Relaxed structures from a DFT study of an adlayer of atomic C on Ni/Si-terminated NiSi(010) (axes b < a < c)

They can include metastable forms and reference structures, such as a clean host or a free molecule. Learned potentials proposed many of the starting structures, and made any amorphous part.

A slab (CNi40Si40), relaxed in rev-vdW-DF2 with the first 32 atoms held:
81
Lattice="11.2008 0 0 -5.6004 10.3126 0 0 0 22.5" pbc="T T F"
Ni 1.742 0.04 6
Ni 7.342 0.04 6
Si -0.473 0.931 6
Si 5.128 0.931 6
Ni 1.058 2.618 6
Ni 6.659 2.618 6
Si 3.273 3.509 6
Si 8.873 3.509 6
Ni 1.742 5.196 6
Ni 7.343 5.196 6
Si -0.473 6.087 6
Si 5.128 6.087 6
Ni 1.058 7.774 6
Ni 6.659 7.774 6
Si -2.328 8.666 6
Si 3.273 8.666 6
Si 2.328 1.647 7.682
Si 7.928 1.647 7.682
Ni -1.058 2.538 7.682
Ni 4.542 2.538 7.682
Si 0.473 4.225 7.682
Si 6.073 4.225 7.682
Ni -1.742 5.117 7.682
Ni 3.858 5.117 7.682
Si -3.273 6.803 7.682
Si 2.328 6.803 7.682
Ni -1.058 7.695 7.682
Ni 4.542 7.695 7.682
Si 0.473 9.382 7.682
Si 6.073 9.382 7.682
Ni -1.742 10.273 7.682
Ni 3.858 10.273 7.682
Ni 1.746 0.043 9.336
Ni 7.361 0.045 9.349
Si -0.458 0.95 9.346
Si 5.153 0.936 9.337
Si 3.263 3.517 9.349
Ni 1.739 5.208 9.344
Si -0.46 6.093 9.349
Si -2.334 8.667 9.339
Ni 1.062 2.64 9.374
Ni 6.668 2.629 9.355
Si 8.879 3.523 9.366
Ni 7.339 5.204 9.386
Si 5.127 6.096 9.357
Ni 1.062 7.791 9.35
Ni 6.653 7.782 9.368
Si 3.284 8.667 9.363
Si 2.352 1.626 11.008
Si 7.948 1.639 11.03
Ni 4.516 2.512 11.015
Si 6.013 4.218 11.025
Ni -1.725 5.135 11.037
Ni 3.853 5.098 10.986
Si -3.243 6.828 11.036
Si 2.329 6.806 11.037
Ni -1.061 7.711 11.021
Si 0.473 9.389 11.03
Si 6.069 9.372 11.036
Ni -1.717 10.266 11
Ni 3.891 10.294 11.018
Ni -1.049 2.556 11.056
Si 0.49 4.246 11.07
Ni 4.523 7.69 11.062
Ni 6.64 2.636 12.537
Ni 7.298 5.245 12.51
Ni 1.754 0.067 12.569
Ni 7.335 0.082 12.578
Ni 1.137 2.644 12.564
Si 8.742 3.514 12.624
Ni 1.782 5.248 12.632
Si -0.333 6.084 12.622
Ni 1.07 7.846 12.581
Ni 6.656 7.799 12.583
Si -0.364 0.924 12.654
Si 5.181 0.893 12.681
Si -2.402 8.646 12.677
Si 3.208 8.668 12.663
Si 3.303 3.362 12.846
Si 5.159 6.074 12.788
C 3.645 5.117 13.143

A slab (CNi40Si40), relaxed in rev-vdW-DF2 with the first 32 atoms held:
81
Lattice="11.2008 0 0 -5.6004 10.3126 0 0 0 22.5" pbc="T T F"
Ni 1.742 0.04 6
Ni 7.342 0.04 6
Si -0.473 0.931 6
Si 5.128 0.931 6
Ni 1.058 2.618 6
Ni 6.659 2.618 6
Si 3.273 3.509 6
Si 8.873 3.509 6
Ni 1.742 5.196 6
Ni 7.343 5.196 6
Si -0.473 6.087 6
Si 5.128 6.087 6
Ni 1.058 7.774 6
Ni 6.659 7.774 6
Si -2.328 8.666 6
Si 3.273 8.666 6
Si 2.328 1.647 7.682
Si 7.928 1.647 7.682
Ni -1.058 2.538 7.682
Ni 4.542 2.538 7.682
Si 0.473 4.225 7.682
Si 6.073 4.225 7.682
Ni -1.742 5.117 7.682
Ni 3.858 5.117 7.682
Si -3.273 6.803 7.682
Si 2.328 6.803 7.682
Ni -1.058 7.695 7.682
Ni 4.542 7.695 7.682
Si 0.473 9.382 7.682
Si 6.073 9.382 7.682
Ni -1.742 10.273 7.682
Ni 3.858 10.273 7.682
Si -0.471 0.933 9.329
Si 5.147 0.927 9.345
Ni 6.664 2.633 9.349
Si 3.263 3.533 9.333
Si 5.146 6.114 9.34
Ni 1.743 0.038 9.38
Ni 7.345 0.049 9.362
Ni 1.046 2.626 9.351
Si 8.902 3.5 9.386
Ni 1.734 5.212 9.35
Ni 7.367 5.197 9.364
Si -0.481 6.106 9.366
Ni 1.054 7.795 9.364
Ni 6.67 7.793 9.374
Si -2.315 8.668 9.373
Si 3.268 8.681 9.357
Si 2.413 1.668 10.962
Si 7.911 1.66 11.017
Ni 4.543 2.543 10.983
Si 0.459 4.21 11.031
Si 6.045 4.245 11.012
Ni 3.874 5.138 10.994
Si -3.26 6.785 11.049
Si 2.321 6.789 11.032
Ni 4.511 7.715 11.044
Si 6.001 9.423 11.046
Ni 3.875 10.28 11.019
Ni -1.049 2.471 11.082
Ni -1.712 5.109 11.068
Ni -1.072 7.7 11.084
Si 0.509 9.381 11.091
Ni -1.698 10.274 11.05
Ni 1.682 0.145 12.483
C -0.026 0.999 12.52
Ni 1.072 2.575 12.5
Ni 6.622 2.695 12.544
Ni 6.621 7.811 12.537
Si 3.234 3.483 12.649
Ni 1.758 5.185 12.561
Ni 7.308 5.223 12.58
Ni 1.062 7.781 12.597
Si -2.485 8.69 12.628
Ni 7.477 0.115 12.674
Si 5.27 0.918 12.655
Si -0.37 6.038 12.705
Si 5.178 6.049 12.682
Si 3.174 8.567 12.691
Si 8.787 3.521 12.751
Si 9.495 1.236 13.235

A slab (C4Ni40Si40), relaxed in rev-vdW-DF2 with the first 32 atoms held:
84
Lattice="11.2008 0 0 -5.6004 10.3126 0 0 0 22.5" pbc="T T F"
Ni 1.742 0.04 6
Ni 7.342 0.04 6
Si -0.473 0.931 6
Si 5.128 0.931 6
Ni 1.058 2.618 6
Ni 6.659 2.618 6
Si 3.273 3.509 6
Si 8.873 3.509 6
Ni 1.742 5.196 6
Ni 7.343 5.196 6
Si -0.473 6.087 6
Si 5.128 6.087 6
Ni 1.058 7.774 6
Ni 6.659 7.774 6
Si -2.328 8.666 6
Si 3.273 8.666 6
Si 2.328 1.647 7.682
Si 7.928 1.647 7.682
Ni -1.058 2.538 7.682
Ni 4.542 2.538 7.682
Si 0.473 4.225 7.682
Si 6.073 4.225 7.682
Ni -1.742 5.117 7.682
Ni 3.858 5.117 7.682
Si -3.273 6.803 7.682
Si 2.328 6.803 7.682
Ni -1.058 7.695 7.682
Ni 4.542 7.695 7.682
Si 0.473 9.382 7.682
Si 6.073 9.382 7.682
Ni -1.742 10.273 7.682
Ni 3.858 10.273 7.682
Ni 1.745 0.041 9.343
Ni 7.346 0.041 9.343
Si -0.449 0.943 9.341
Si 5.152 0.943 9.341
Ni 1.745 5.197 9.343
Ni 7.346 5.197 9.343
Si -0.449 6.1 9.341
Si 5.152 6.1 9.341
Ni 1.072 2.638 9.385
Ni 6.672 2.638 9.385
Si 3.286 3.506 9.36
Si 8.887 3.506 9.36
Ni 1.072 7.795 9.385
Ni 6.672 7.795 9.385
Si -2.314 8.662 9.36
Si 3.286 8.662 9.36
Si 2.372 1.642 11.01
Si 7.972 1.642 11.01
Ni -1.717 5.098 10.962
Ni 3.884 5.098 10.962
Si -3.229 6.798 11.01
Si 2.372 6.798 11.01
Ni -1.717 10.255 10.962
Ni 3.884 10.255 10.963
Ni -1.048 2.522 11.071
Ni 4.553 2.522 11.071
Si 0.48 4.247 11.073
Si 6.08 4.247 11.073
Ni -1.047 7.678 11.071
Ni 4.553 7.678 11.071
Si 0.479 9.403 11.073
Si 6.08 9.403 11.073
Ni 1.776 0.106 12.615
Ni 7.376 0.106 12.615
Ni 1.129 2.648 12.572
Ni 6.729 2.648 12.572
Ni 1.776 5.262 12.615
Ni 7.377 5.262 12.615
Ni 1.129 7.804 12.572
Ni 6.73 7.804 12.572
Si -0.386 0.896 12.735
Si 5.214 0.896 12.735
Si -0.386 6.052 12.735
Si 5.214 6.052 12.735
Si 3.28 3.402 12.815
Si 8.881 3.402 12.815
Si -2.32 8.558 12.815
Si 3.28 8.558 12.815
C -1.938 5.147 13.127
C 3.662 5.147 13.127
C -1.938 10.303 13.127
C 3.662 10.303 13.127

A slab (C4Ni40Si40), relaxed in rev-vdW-DF2 with the first 32 atoms held:
84
Lattice="11.2008 0 0 -5.6004 10.3126 0 0 0 22.5" pbc="T T F"
Ni 1.742 0.04 6
Ni 7.342 0.04 6
Si -0.473 0.931 6
Si 5.128 0.931 6
Ni 1.058 2.618 6
Ni 6.659 2.618 6
Si 3.273 3.509 6
Si 8.873 3.509 6
Ni 1.742 5.196 6
Ni 7.343 5.196 6
Si -0.473 6.087 6
Si 5.128 6.087 6
Ni 1.058 7.774 6
Ni 6.659 7.774 6
Si -2.328 8.666 6
Si 3.273 8.666 6
Si 2.328 1.647 7.682
Si 7.928 1.647 7.682
Ni -1.058 2.538 7.682
Ni 4.542 2.538 7.682
Si 0.473 4.225 7.682
Si 6.073 4.225 7.682
Ni -1.742 5.117 7.682
Ni 3.858 5.117 7.682
Si -3.273 6.803 7.682
Si 2.328 6.803 7.682
Ni -1.058 7.695 7.682
Ni 4.542 7.695 7.682
Si 0.473 9.382 7.682
Si 6.073 9.382 7.682
Ni -1.742 10.273 7.682
Ni 3.858 10.273 7.682
Ni 1.739 0.035 9.347
Ni 7.343 0.043 9.346
Si -0.451 0.932 9.336
Si 5.144 0.922 9.341
Si 3.266 3.515 9.344
Ni 1.741 5.214 9.344
Si -0.444 6.113 9.336
Si 5.137 6.114 9.349
Ni 1.06 2.632 9.371
Ni 6.657 2.625 9.364
Si 8.877 3.511 9.36
Ni 7.342 5.205 9.384
Ni 1.079 7.804 9.351
Ni 6.674 7.791 9.389
Si -2.31 8.656 9.368
Si 3.284 8.655 9.361
Ni 3.869 10.255 10.948
Si 2.353 1.634 11.012
Si 7.959 1.639 11.024
Ni 4.516 2.508 11.023
Si 0.492 4.239 11.043
Si 5.994 4.223 10.999
Ni -1.713 5.12 10.984
Ni 3.852 5.118 10.967
Si -3.195 6.854 11.028
Ni -1.041 7.651 11.037
Ni -1.737 10.24 10.969
Ni -1.042 2.531 11.053
Si 2.318 6.832 11.054
Ni 4.543 7.677 11.076
Si 0.484 9.389 11.071
Si 6.057 9.392 11.072
Ni 6.643 2.671 12.529
Ni 7.304 5.234 12.455
Ni 1.748 0.1 12.606
Ni 7.347 0.132 12.627
Ni 1.117 2.651 12.581
Si 8.779 3.525 12.603
Ni 1.751 5.237 12.636
Ni 6.752 7.795 12.583
Si -0.415 0.893 12.731
Si 5.181 0.9 12.731
Ni 1.092 7.831 12.667
Si 3.3 3.381 12.812
Si -0.423 5.846 12.808
Si 5.17 6.076 12.755
Si 3.256 8.566 12.798
C 3.615 0.022 13.066
C 3.634 5.136 13.126
Si -2.299 8.528 13.073
C 3.631 10.31 13.121
C -0.75 7.566 13.206

A slab (C4Ni40Si40), relaxed in rev-vdW-DF2 with the first 32 atoms held:
84
Lattice="11.2008 0 0 -5.6004 10.3126 0 0 0 22.5" pbc="T T F"
Ni 1.742 0.04 6
Ni 7.342 0.04 6
Si -0.473 0.931 6
Si 5.128 0.931 6
Ni 1.058 2.618 6
Ni 6.659 2.618 6
Si 3.273 3.509 6
Si 8.873 3.509 6
Ni 1.742 5.196 6
Ni 7.343 5.196 6
Si -0.473 6.087 6
Si 5.128 6.087 6
Ni 1.058 7.774 6
Ni 6.659 7.774 6
Si -2.328 8.666 6
Si 3.273 8.666 6
Si 2.328 1.647 7.682
Si 7.928 1.647 7.682
Ni -1.058 2.538 7.682
Ni 4.542 2.538 7.682
Si 0.473 4.225 7.682
Si 6.073 4.225 7.682
Ni -1.742 5.117 7.682
Ni 3.858 5.117 7.682
Si -3.273 6.803 7.682
Si 2.328 6.803 7.682
Ni -1.058 7.695 7.682
Ni 4.542 7.695 7.682
Si 0.473 9.382 7.682
Si 6.073 9.382 7.682
Ni -1.742 10.273 7.682
Ni 3.858 10.273 7.682
Si -0.449 0.934 9.338
Si 5.128 0.936 9.349
Ni 1.07 2.637 9.34
Si 3.263 3.514 9.348
Si 8.87 3.518 9.349
Ni 1.737 5.218 9.342
Si 5.137 6.115 9.348
Ni 1.058 7.786 9.328
Ni 1.734 0.045 9.356
Ni 7.339 0.04 9.374
Ni 6.655 2.623 9.373
Ni 7.34 5.205 9.383
Si -0.473 6.09 9.354
Ni 6.672 7.79 9.391
Si -2.322 8.661 9.368
Si 3.28 8.665 9.362
Si 7.99 1.673 11.011
Ni -1.038 2.524 10.978
Ni 4.511 2.514 11.029
Si 0.507 4.234 11.038
Si 5.992 4.229 11.009
Ni -1.717 5.079 11.04
Ni 3.85 5.128 10.957
Si -3.208 6.806 11.039
Si 2.308 6.82 11.045
Ni -1.069 7.643 11.027
Si 0.414 9.374 11.01
Ni -1.761 10.259 10.983
Ni 3.878 10.279 11.014
Si 2.302 1.666 11.065
Ni 4.545 7.697 11.075
Si 6.073 9.399 11.068
Ni 7.281 0.116 12.499
Ni 6.664 2.645 12.506
Ni 7.317 5.188 12.5
Ni 1.747 5.274 12.638
Ni 1.018 7.841 12.604
Ni 6.735 7.789 12.568
Si 3.118 8.677 12.579
Ni 1.69 0.113 12.667
Ni 1.087 2.713 12.669
Si 5.176 6.062 12.744
Si 10.736 0.841 12.801
Si 5.136 0.93 12.755
Si 3.278 3.413 12.781
Si 8.829 3.472 12.762
Si -0.428 5.864 12.787
C 3.573 0.044 13.079
C 3.628 5.158 13.135
Si -2.336 8.548 13.062
C -0.817 2.58 13.152
C -0.804 7.569 13.187

A slab (C4Ni40Si40), relaxed in rev-vdW-DF2 with the first 32 atoms held:
84
Lattice="11.2008 0 0 -5.6004 10.3126 0 0 0 22.5" pbc="T T F"
Ni 1.742 0.04 6
Ni 7.342 0.04 6
Si -0.473 0.931 6
Si 5.128 0.931 6
Ni 1.058 2.618 6
Ni 6.659 2.618 6
Si 3.273 3.509 6
Si 8.873 3.509 6
Ni 1.742 5.196 6
Ni 7.343 5.196 6
Si -0.473 6.087 6
Si 5.128 6.087 6
Ni 1.058 7.774 6
Ni 6.659 7.774 6
Si -2.328 8.666 6
Si 3.273 8.666 6
Si 2.328 1.647 7.682
Si 7.928 1.647 7.682
Ni -1.058 2.538 7.682
Ni 4.542 2.538 7.682
Si 0.473 4.225 7.682
Si 6.073 4.225 7.682
Ni -1.742 5.117 7.682
Ni 3.858 5.117 7.682
Si -3.273 6.803 7.682
Si 2.328 6.803 7.682
Ni -1.058 7.695 7.682
Ni 4.542 7.695 7.682
Si 0.473 9.382 7.682
Si 6.073 9.382 7.682
Ni -1.742 10.273 7.682
Ni 3.858 10.273 7.682
Si -0.459 0.911 9.332
Si 5.142 0.911 9.331
Si 3.254 3.523 9.341
Si 8.854 3.523 9.341
Si -0.458 6.124 9.341
Si 5.143 6.124 9.341
Ni 1.736 0.036 9.357
Ni 7.337 0.036 9.356
Ni 1.045 2.618 9.352
Ni 6.645 2.618 9.352
Ni 1.736 5.224 9.376
Ni 7.337 5.224 9.376
Ni 1.084 7.799 9.359
Ni 6.684 7.799 9.359
Si -2.314 8.646 9.37
Si 3.287 8.646 9.37
Si 2.346 1.633 11.025
Si 7.946 1.633 11.025
Ni -1.079 2.519 11
Ni 4.522 2.52 11
Si 0.415 4.218 10.973
Si 6.015 4.218 10.972
Ni -1.744 5.139 10.999
Ni 3.857 5.139 10.998
Ni -1.045 7.651 11.033
Ni 4.556 7.651 11.033
Ni -1.745 10.241 10.952
Ni 3.855 10.241 10.952
Si -3.248 6.895 11.087
Si 2.353 6.895 11.087
Si 0.462 9.379 11.074
Si 6.061 9.379 11.074
Ni 1.031 2.673 12.543
Ni 6.631 2.673 12.542
Ni 1.707 5.199 12.479
Ni 7.308 5.198 12.479
Ni 1.714 0.131 12.618
Ni 7.314 0.131 12.618
Si 3.205 3.498 12.613
Si 8.805 3.497 12.613
Si -0.451 0.907 12.728
Si 5.149 0.908 12.728
Ni 1.108 7.829 12.699
Ni 6.708 7.829 12.699
Si -0.427 5.865 12.818
Si 5.173 5.864 12.818
Si -2.316 8.543 13.045
Si 3.285 8.544 13.046
C 3.58 0.041 13.06
C 9.18 0.042 13.06
C -0.761 7.59 13.189
C 4.839 7.589 13.19

A slab (C6Ni40Si40), relaxed in rev-vdW-DF2 with the first 32 atoms held:
86
Lattice="11.2008 0 0 -5.6004 10.3126 0 0 0 22.5" pbc="T T F"
Ni 1.742 0.04 6
Ni 7.342 0.04 6
Si -0.473 0.931 6
Si 5.128 0.931 6
Ni 1.058 2.618 6
Ni 6.659 2.618 6
Si 3.273 3.509 6
Si 8.873 3.509 6
Ni 1.742 5.196 6
Ni 7.343 5.196 6
Si -0.473 6.087 6
Si 5.128 6.087 6
Ni 1.058 7.774 6
Ni 6.659 7.774 6
Si -2.328 8.666 6
Si 3.273 8.666 6
Si 2.328 1.647 7.682
Si 7.928 1.647 7.682
Ni -1.058 2.538 7.682
Ni 4.542 2.538 7.682
Si 0.473 4.225 7.682
Si 6.073 4.225 7.682
Ni -1.742 5.117 7.682
Ni 3.858 5.117 7.682
Si -3.273 6.803 7.682
Si 2.328 6.803 7.682
Ni -1.058 7.695 7.682
Ni 4.542 7.695 7.682
Si 0.473 9.382 7.682
Si 6.073 9.382 7.682
Ni -1.742 10.273 7.682
Ni 3.858 10.273 7.682
Ni 1.749 0.026 9.338
Ni 7.349 0.026 9.338
Si -0.439 0.933 9.325
Si 5.162 0.933 9.325
Si 3.275 3.544 9.35
Si 8.876 3.544 9.35
Ni 1.062 2.651 9.378
Ni 6.662 2.651 9.379
Ni 1.727 5.221 9.361
Ni 7.327 5.221 9.361
Si -0.479 6.085 9.368
Si 5.121 6.085 9.368
Ni 1.081 7.776 9.362
Ni 6.681 7.776 9.362
Si -2.32 8.631 9.358
Si 3.281 8.631 9.358
Ni -1.734 10.238 10.931
Ni 3.866 10.237 10.932
Si 2.38 1.637 10.959
Si 7.981 1.637 10.959
Ni -1.044 2.533 11.012
Ni 4.557 2.533 11.012
Ni -1.739 5.084 11.037
Ni 3.862 5.084 11.037
Ni -1.036 7.642 11.007
Ni 4.565 7.642 11.007
Si 0.466 9.37 11.05
Si 6.066 9.37 11.05
Si 0.452 4.304 11.072
Si 6.053 4.304 11.072
Si -3.237 6.827 11.074
Si 2.363 6.827 11.074
Ni 1.084 2.63 12.497
Ni 6.685 2.63 12.498
Ni 1.747 0.128 12.575
Ni 7.347 0.127 12.575
Si -0.423 0.898 12.692
Si 5.178 0.898 12.692
Ni 1.728 5.217 12.685
Ni 7.328 5.217 12.685
Ni 1.179 7.856 12.671
Ni 6.779 7.856 12.67
Si 3.238 3.261 12.761
Si 8.838 3.261 12.761
C 3.604 0.037 13.034
C 9.204 0.037 13.034
Si -0.438 5.842 13.05
Si -2.261 8.53 13.027
Si 3.34 8.529 13.027
Si 5.162 5.843 13.05
C -0.666 7.65 13.079
C 4.935 7.65 13.078
C -2.032 4.963 13.219
C 3.569 4.962 13.219

A slab (C6Ni40Si40), relaxed in rev-vdW-DF2 with the first 32 atoms held:
86
Lattice="11.2008 0 0 -5.6004 10.3126 0 0 0 22.5" pbc="T T F"
Ni 1.742 0.04 6
Ni 7.342 0.04 6
Si -0.473 0.931 6
Si 5.128 0.931 6
Ni 1.058 2.618 6
Ni 6.659 2.618 6
Si 3.273 3.509 6
Si 8.873 3.509 6
Ni 1.742 5.196 6
Ni 7.343 5.196 6
Si -0.473 6.087 6
Si 5.128 6.087 6
Ni 1.058 7.774 6
Ni 6.659 7.774 6
Si -2.328 8.666 6
Si 3.273 8.666 6
Si 2.328 1.647 7.682
Si 7.928 1.647 7.682
Ni -1.058 2.538 7.682
Ni 4.542 2.538 7.682
Si 0.473 4.225 7.682
Si 6.073 4.225 7.682
Ni -1.742 5.117 7.682
Ni 3.858 5.117 7.682
Si -3.273 6.803 7.682
Si 2.328 6.803 7.682
Ni -1.058 7.695 7.682
Ni 4.542 7.695 7.682
Si 0.473 9.382 7.682
Si 6.073 9.382 7.682
Ni -1.742 10.273 7.682
Ni 3.858 10.273 7.682
Ni 1.744 0.053 9.335
Si -0.457 0.946 9.339
Si 5.146 0.952 9.337
Ni 1.066 2.649 9.345
Ni 6.673 7.774 9.35
Si 3.261 8.649 9.333
Ni 7.347 0.041 9.375
Ni 6.67 2.645 9.399
Si 3.276 3.526 9.354
Si 8.88 3.523 9.37
Ni 1.724 5.207 9.356
Ni 7.324 5.21 9.366
Si -0.486 6.073 9.363
Si 5.129 6.068 9.36
Ni 1.062 7.768 9.352
Si -2.334 8.652 9.353
Si 2.325 1.675 11.014
Si 8.006 1.657 11.006
Ni -1.053 2.501 11.018
Ni 4.553 2.536 11.035
Ni -1.764 5.077 11.024
Ni 3.855 5.078 11.015
Si 2.365 6.801 11.039
Ni -1.068 7.636 10.986
Ni 4.572 7.667 10.955
Si 0.408 9.374 11
Si 6.088 9.383 11.008
Ni 3.867 10.232 10.988
Ni -1.753 10.272 10.95
Si 0.445 4.267 11.061
Si 6.039 4.289 11.084
Si -3.267 6.83 11.086
Ni 7.321 0.061 12.503
Ni 6.715 2.611 12.516
Ni 1.726 0.118 12.608
Ni 1.049 2.641 12.627
Ni 1.093 7.844 12.571
Si 5.167 0.921 12.722
Ni 1.696 5.241 12.659
Ni 7.26 5.266 12.682
Ni 6.719 7.892 12.657
Si 3.253 8.64 12.725
Si 10.73 0.648 12.761
Si 3.218 3.291 12.763
C 3.589 0.062 13.049
Si 8.84 3.254 13.044
Si -0.458 5.869 13.032
Si 5.093 5.951 13.047
Si -2.313 8.558 13.001
C -2.088 5.056 13.095
C -0.722 7.685 13.055
C 4.824 7.762 13.051
C -0.772 2.363 13.188
C 3.535 5.006 13.188

A slab (C6Ni40Si40), relaxed in rev-vdW-DF2 with the first 32 atoms held:
86
Lattice="11.2008 0 0 -5.6004 10.3126 0 0 0 22.5" pbc="T T F"
Ni 1.742 0.04 6
Ni 7.342 0.04 6
Si -0.473 0.931 6
Si 5.128 0.931 6
Ni 1.058 2.618 6
Ni 6.659 2.618 6
Si 3.273 3.509 6
Si 8.873 3.509 6
Ni 1.742 5.196 6
Ni 7.343 5.196 6
Si -0.473 6.087 6
Si 5.128 6.087 6
Ni 1.058 7.774 6
Ni 6.659 7.774 6
Si -2.328 8.666 6
Si 3.273 8.666 6
Si 2.328 1.647 7.682
Si 7.928 1.647 7.682
Ni -1.058 2.538 7.682
Ni 4.542 2.538 7.682
Si 0.473 4.225 7.682
Si 6.073 4.225 7.682
Ni -1.742 5.117 7.682
Ni 3.858 5.117 7.682
Si -3.273 6.803 7.682
Si 2.328 6.803 7.682
Ni -1.058 7.695 7.682
Ni 4.542 7.695 7.682
Si 0.473 9.382 7.682
Si 6.073 9.382 7.682
Ni -1.742 10.273 7.682
Ni 3.858 10.273 7.682
Ni 7.345 0.045 9.344
Si 5.141 0.943 9.341
Si 3.272 3.5 9.347
Ni 1.735 5.197 9.341
Ni 7.349 5.197 9.347
Si 5.155 6.091 9.333
Ni 1.068 7.793 9.345
Ni 1.726 0.054 9.357
Si -0.478 0.928 9.377
Ni 1.071 2.633 9.36
Ni 6.676 2.628 9.387
Si 8.89 3.506 9.368
Si -0.467 6.085 9.357
Ni 6.668 7.795 9.392
Si -2.332 8.678 9.351
Si 3.288 8.67 9.356
Ni 3.858 5.101 10.95
Si 7.987 1.635 11.02
Si 2.335 1.669 11.05
Ni -1.048 2.501 11.021
Ni 4.556 2.531 11.043
Si 6.049 4.25 11.036
Ni -1.723 5.069 11.008
Si -3.2 6.813 11.01
Si 2.344 6.799 10.986
Ni -1.053 7.67 10.978
Ni 4.576 7.658 11.04
Si 0.455 9.419 11.041
Ni 3.869 10.212 11.032
Ni -1.755 10.275 10.965
Si 0.479 4.259 11.07
Si 6.055 9.424 11.074
Ni 6.726 2.644 12.544
Ni 7.341 0.078 12.631
Ni 7.348 5.241 12.581
Ni 1.085 7.813 12.567
Ni 6.762 7.806 12.556
Ni 1.713 0.104 12.661
Si 5.187 0.917 12.722
Ni 1.131 2.7 12.654
Ni 1.741 5.278 12.659
Si 5.196 6.058 12.729
Si 3.295 3.415 12.773
Si 3.243 8.38 12.772
Si -0.423 5.883 13.008
C -0.732 7.689 13.04
Si -2.31 8.584 13.009
C 3.592 0.088 13.073
Si 10.748 0.655 13.056
C -0.706 2.45 13.086
Si 8.865 3.265 13.052
C -2.044 5.077 13.09
C 3.642 5.157 13.129
C 3.564 10.083 13.204

A slab (C6Ni40Si40), relaxed in rev-vdW-DF2 with the first 32 atoms held:
86
Lattice="11.2008 0 0 -5.6004 10.3126 0 0 0 22.5" pbc="T T F"
Ni 1.742 0.04 6
Ni 7.342 0.04 6
Si -0.473 0.931 6
Si 5.128 0.931 6
Ni 1.058 2.618 6
Ni 6.659 2.618 6
Si 3.273 3.509 6
Si 8.873 3.509 6
Ni 1.742 5.196 6
Ni 7.343 5.196 6
Si -0.473 6.087 6
Si 5.128 6.087 6
Ni 1.058 7.774 6
Ni 6.659 7.774 6
Si -2.328 8.666 6
Si 3.273 8.666 6
Si 2.328 1.647 7.682
Si 7.928 1.647 7.682
Ni -1.058 2.538 7.682
Ni 4.542 2.538 7.682
Si 0.473 4.225 7.682
Si 6.073 4.225 7.682
Ni -1.742 5.117 7.682
Ni 3.858 5.117 7.682
Si -3.273 6.803 7.682
Si 2.328 6.803 7.682
Ni -1.058 7.695 7.682
Ni 4.542 7.695 7.682
Si 0.473 9.382 7.682
Si 6.073 9.382 7.682
Ni -1.742 10.273 7.682
Ni 3.858 10.273 7.682
Ni 1.752 0.06 9.344
Si -0.429 0.952 9.308
Ni 6.666 2.635 9.349
Si 5.144 6.095 9.329
Ni 1.056 7.772 9.347
Si 3.245 8.649 9.328
Ni 7.322 0.052 9.377
Si 5.12 0.939 9.361
Ni 1.082 2.645 9.367
Si 3.269 3.502 9.357
Si 8.885 3.505 9.362
Ni 1.723 5.206 9.37
Ni 7.336 5.197 9.355
Si -0.479 6.064 9.368
Ni 6.671 7.787 9.381
Si -2.318 8.667 9.362
Ni 3.838 5.118 10.933
Ni 3.835 10.273 10.898
Si 7.973 1.721 11.012
Ni -1.028 2.471 10.998
Ni 4.543 2.498 10.995
Si 6.034 4.236 11.047
Ni -1.751 5.045 11.019
Si -3.229 6.792 11.023
Ni -1.065 7.629 11.003
Ni 4.545 7.7 11.012
Si 0.409 9.36 11
Si 6.035 9.425 10.986
Ni -1.745 10.238 11.013
Si 2.345 1.679 11.085
Si 0.449 4.238 11.07
Si 2.344 6.842 11.077
Ni 7.251 0.116 12.473
Ni 6.694 7.811 12.539
Ni 1.694 0.02 12.618
Ni 6.705 2.646 12.629
Ni 7.31 5.24 12.602
Ni 1.691 5.272 12.639
Ni 1.108 7.895 12.647
Si 3.271 8.787 12.646
Ni 1.087 2.63 12.669
Si 5.156 6.074 12.692
Si 10.654 0.394 12.934
Si 5.124 0.755 13.037
Si 8.888 3.137 13.037
Si 3.259 3.422 12.984
C 3.553 5.255 13.041
Si -2.337 8.414 13.011
C -0.747 2.188 13.094
C 4.861 2.566 13.066
C -2.071 4.926 13.091
Si -0.472 5.789 13.056
C -0.716 7.588 13.08
C -2.08 10.22 13.088
